Relaxed crystal structures

FeNb11O12 (I4/mmm), relaxed in r2SCAN+U:
{"group": "I4/mmm", "cell": {"a": 8.434, "c": 8.368}, "sites": [["Fe", "2a", 0, 0, 0], ["Nb", "2b", 0, 0, 0.5], ["Nb", "4c", 0, 0.5, 0], ["Nb", "16n", 0, 0.252, 0.2475], ["O", "8i", 0.2536, 0, 0], ["O", "8j", 0.2505, 0.5, 0], ["O", "8f", 0.25, 0.25, 0.25]]}

FePd15O16 (Fmmm), relaxed in r2SCAN+U:
{"group": "Fmmm", "cell": {"a": 12.23, "b": 12.208, "c": 10.712}, "sites": [["Fe", "4a", 0, 0, 0], ["Pd", "4b", 0, 0, 0.5], ["Pd", "8g", 0.2491, 0, 0], ["Pd", "8h", 0, 0.2495, 0], ["Pd", "8e", 0.25, 0.25, 0], ["Pd", "32p", 0.1256, 0.125, 0.2503], ["O", "16n", 0.1242, 0, 0.124], ["O", "16n", 0.3748, 0, 0.1249], ["O", "32p", 0.125, 0.2497, 0.1249]]}

FePd9O10 (P2/m), relaxed in r2SCAN+U:
{"group": "P2/m", "cell": {"a": 9.66, "b": 5.357, "c": 9.653, "beta": 89.94}, "sites": [["Fe", "1a", 0, 0, 0], ["Fe", "1e", 0.5, 0.5, 0], ["Pd", "1g", 0.5, 0, 0.5], ["Pd", "1f", 0, 0.5, 0.5], ["Pd", "2m", 0.298, 0, 0.8989], ["Pd", "2m", 0.5982, 0, 0.7988], ["Pd", "2m", 0.8994, 0, 0.7011], ["Pd", "2m", 0.2, 0, 0.6001], ["Pd", "2n", 0.2026, 0.5, 0.0993], ["Pd", "2n", 0.1014, 0.5, 0.7993], ["Pd", "2n", 0.3999, 0.5, 0.7012], ["Pd", "2n", 0.6996, 0.5, 0.5997], ["O", "4o", 0.1494, 0.2486, 0.9502], ["O", "4o", 0.4494, 0.2516, 0.851], ["O", "4o", 0.7488, 0.2499, 0.7508], ["O", "4o", 0.0496, 0.2498, 0.6505], ["O", "4o", 0.3499, 0.25, 0.5501]]}

FePt12O16 (Fm-3), relaxed in r2SCAN+U:
{"group": "Fm-3", "cell": {"a": 11.274}, "sites": [["Fe", "4a", 0, 0, 0], ["Pt", "48h", 0, 0.2517, 0.1243], ["O", "32f", 0.1139, 0.1139, 0.1139], ["O", "32f", 0.3716, 0.3716, 0.3716]]}

FeRh3O6 (R3), relaxed in r2SCAN+U:
{"group": "R3", "cell": {"a": 5.116, "c": 13.91}, "sites": [["Fe", "3a", 0, 0, 0.352], ["Rh", "3a", 0, 0, 0.1516], ["Rh", "3a", 0, 0, 0.6453], ["Rh", "3a", 0, 0, 0.8425], ["O", "9b", 0.3062, 0.0076, 0.2467], ["O", "9b", 0.697, 0.0026, 0.7456]]}

FeRh15O24 (R3), relaxed in r2SCAN+U:
{"group": "R3", "cell": {"a": 10.267, "c": 13.888}, "sites": [["Fe", "3a", 0, 0, 0.3555], ["Rh", "3a", 0, 0, 0.1543], ["Rh", "3a", 0, 0, 0.6509], ["Rh", "3a", 0, 0, 0.849], ["Rh", "9b", 0.4994, 0.0001, 0.3492], ["Rh", "9b", 0.5006, 0.001, 0.1516], ["Rh", "9b", 0.5023, 0.0021, 0.6506], ["Rh", "9b", 0.5, -0.0007, 0.8483], ["O", "9b", 0.848, -0.0038, 0.251], ["O", "9b", 0.349, 0.0003, 0.2499], ["O", "9b", 0.85, 0.4999, 0.2503], ["O", "9b", 0.3502, 0.4997, 0.25], ["O", "9b", 0.1498, 0, 0.75], ["O", "9b", 0.6507, 0.0002, 0.75], ["O", "9b", 0.1501, 0.5006, 0.7502], ["O", "9b", 0.6508, 0.4982, 0.7498]]}

FeRh15O24 (P1), relaxed in r2SCAN+U:
{"group": "P1", "cell": {"a": 7.278, "b": 7.474, "c": 7.462, "alpha": 87.87, "beta": 90.02, "gamma": 90.06}, "sites": [["Fe", "1a", 0.1176, 0.3863, 0.6396], ["Rh", "1a", 0.106, 0.8905, 0.1405], ["Rh", "1a", 0.3941, 0.6407, 0.8902], ["Rh", "1a", 0.3941, 0.1386, 0.3898], ["Rh", "1a", 0.8948, 0.6051, 0.8563], ["Rh", "1a", 0.894, 0.1099, 0.3605], ["Rh", "1a", 0.607, 0.8592, 0.1094], ["Rh", "1a", 0.6063, 0.358, 0.6095], ["Rh", "1a", 0.895, 0.6106, 0.3621], ["Rh", "1a", 0.8924, 0.1107, 0.8593], ["Rh", "1a", 0.6063, 0.359, 0.1104], ["Rh", "1a", 0.6063, 0.8583, 0.6102], ["Rh", "1a", 0.1041, 0.3923, 0.1405], ["Rh", "1a", 0.1044, 0.8907, 0.6424], ["Rh", "1a", 0.3943, 0.1402, 0.892], ["Rh", "1a", 0.3941, 0.6407, 0.3898], ["O", "1a", 0.8472, 0.3561, 0.7475], ["O", "1a", 0.8491, 0.8606, 0.254], ["O", "1a", 0.6519, 0.7513, 0.8591], ["O", "1a", 0.6518, 0.2517, 0.3596], ["O", "1a", 0.1509, 0.4953, 0.8882], ["O", "1a", 0.1509, 0.997, 0.3913], ["O", "1a", 0.3488, 0.8902, 0.9969], ["O", "1a", 0.3494, 0.3881, 0.4944], ["O", "1a", 0.1512, 0.6418, 0.247], ["O", "1a", 0.1503, 0.1426, 0.7486], ["O", "1a", 0.3483, 0.2469, 0.141], ["O", "1a", 0.3476, 0.7459, 0.6406], ["O", "1a", 0.8484, 0.503, 0.1089], ["O", "1a", 0.8481, 0.0028, 0.6103], ["O", "1a", 0.6508, 0.1091, 0.0034], ["O", "1a", 0.6518, 0.6084, 0.5038], ["O", "1a", -0.0009, 0.1519, 0.0996], ["O", "1a", 0.0024, 0.6509, 0.601], ["O", "1a", 0.5005, 0.5991, 0.1503], ["O", "1a", 0.4999, 0.0983, 0.6511], ["O", "1a", -0.0008, 0.8475, 0.9006], ["O", "1a", 0.0013, 0.3535, 0.4026], ["O", "1a", 0.4993, 0.4, 0.8491], ["O", "1a", 0.5, 0.899, 0.3494]]}

FeIr3O6 (R3), relaxed in r2SCAN+U:
{"group": "R3", "cell": {"a": 5.188, "c": 13.949}, "sites": [["Fe", "3a", 0, 0, 0.352], ["Ir", "3a", 0, 0, 0.1509], ["Ir", "3a", 0, 0, 0.6438], ["Ir", "3a", 0, 0, 0.8428], ["O", "9b", 0.3067, 0.008, 0.2458], ["O", "9b", 0.6973, 0.0023, 0.7448]]}

FeRh15O24 (P1), relaxed in r2SCAN+U:
{"group": "P1", "cell": {"a": 14.73, "b": 5.157, "c": 5.447, "alpha": 89.96, "beta": 90.04, "gamma": 90.03}, "sites": [["Fe", "1a", 0.0545, 0.7489, 0.0216], ["Rh", "1a", 0.0492, 0.2519, 0.5381], ["Rh", "1a", 0.9494, 0.7506, 0.4567], ["Rh", "1a", 0.9491, 0.2509, 0.9705], ["Rh", "1a", 0.3047, 0.25, 0.4631], ["Rh", "1a", 0.3055, 0.7494, 0.965], ["Rh", "1a", 0.2032, 0.2496, 0.892], ["Rh", "1a", 0.2011, 0.7489, 0.3917], ["Rh", "1a", 0.551, 0.2509, 0.3946], ["Rh", "1a", 0.5511, 0.7497, 0.8945], ["Rh", "1a", 0.4485, 0.2495, 0.9649], ["Rh", "1a", 0.4484, 0.7508, 0.4649], ["Rh", "1a", 0.805, 0.7489, 0.9661], ["Rh", "1a", 0.8052, 0.2509, 0.4652], ["Rh", "1a", 0.7028, 0.7513, 0.5355], ["Rh", "1a", 0.7027, 0.2494, 0.0356], ["O", "1a", 0.0736, 0.594, 0.367], ["O", "1a", 0.0751, 0.4055, 0.8752], ["O", "1a", 0.9239, 0.6102, 0.1042], ["O", "1a", 0.9237, 0.3951, 0.6039], ["O", "1a", 0.0039, 0.0533, 0.2504], ["O", "1a", 0.0032, 0.9474, 0.7504], ["O", "1a", 0.3295, 0.1065, 0.8247], ["O", "1a", 0.3291, 0.8922, 0.3252], ["O", "1a", 0.1779, 0.0985, 0.554], ["O", "1a", 0.178, 0.8992, 0.0523], ["O", "1a", 0.2512, 0.5508, 0.6807], ["O", "1a", 0.2511, 0.4488, 0.1801], ["O", "1a", 0.5747, 0.4009, 0.056], ["O", "1a", 0.5745, 0.5996, 0.556], ["O", "1a", 0.4238, 0.3931, 0.3254], ["O", "1a", 0.4237, 0.6071, 0.8258], ["O", "1a", 0.5024, 0.9495, 0.182], ["O", "1a", 0.5023, 0.0509, 0.682], ["O", "1a", 0.8301, 0.8928, 0.6024], ["O", "1a", 0.83, 0.1072, 0.106], ["O", "1a", 0.679, 0.9017, 0.8734], ["O", "1a", 0.6788, 0.0993, 0.374], ["O", "1a", 0.7513, 0.4498, 0.7483], ["O", "1a", 0.751, 0.5511, 0.2481]]}

FeRh15O24 (Pc), relaxed in r2SCAN+U:
{"group": "Pc", "cell": {"a": 14.554, "b": 10.361, "c": 5.378, "beta": 90.1}, "sites": [["Fe", "2a", 0.056, 0.1239, 0.5307], ["Rh", "2a", 0.0524, 0.6245, 0.5355], ["Rh", "2a", 0.5534, 0.125, 0.5299], ["Rh", "2a", 0.5532, 0.6251, 0.5304], ["Rh", "2a", 0.1976, 0.1255, 0.0296], ["Rh", "2a", 0.1969, 0.6248, 0.0322], ["Rh", "2a", 0.6971, 0.1248, 0.0315], ["Rh", "2a", 0.6967, 0.6248, 0.0319], ["Rh", "2a", 0.3039, 0.1247, 0.4673], ["Rh", "2a", 0.3031, 0.6247, 0.469], ["Rh", "2a", 0.8029, 0.1251, 0.471], ["Rh", "2a", 0.803, 0.6248, 0.4708], ["Rh", "2a", 0.4472, 0.1253, 0.9677], ["Rh", "2a", 0.4469, 0.6252, 0.9682], ["Rh", "2a", 0.9481, 0.125, 0.9691], ["Rh", "2a", 0.9463, 0.6264, 0.9732], ["O", "2a", 0.0755, 0.1972, 0.8877], ["O", "2a", 0.0748, 0.6986, 0.8937], ["O", "2a", 0.5758, 0.1968, 0.887], ["O", "2a", 0.5755, 0.6967, 0.8872], ["O", "2a", 0.1751, 0.0532, 0.3827], ["O", "2a", 0.174, 0.5532, 0.3888], ["O", "2a", 0.6743, 0.0528, 0.3873], ["O", "2a", 0.6742, 0.5532, 0.3883], ["O", "2a", 0.4244, 0.1969, 0.6115], ["O", "2a", 0.4244, 0.6968, 0.6115], ["O", "2a", 0.9235, 0.1956, 0.6106], ["O", "2a", 0.9241, 0.6969, 0.6144], ["O", "2a", 0.3263, 0.0535, 0.1105], ["O", "2a", 0.3255, 0.5531, 0.1121], ["O", "2a", 0.8261, 0.0533, 0.1134], ["O", "2a", 0.8254, 0.5533, 0.1144], ["O", "2a", 0.0016, 0.0245, 0.2593], ["O", "2a", -0.0006, 0.5261, 0.253], ["O", "2a", 0.5003, 0.0255, 0.2488], ["O", "2a", 0.5, 0.5255, 0.2493], ["O", "2a", 0.2499, 0.2242, 0.7476], ["O", "2a", 0.2502, 0.7244, 0.7499], ["O", "2a", 0.7498, 0.2246, 0.7511], ["O", "2a", 0.7499, 0.7245, 0.7514]]}
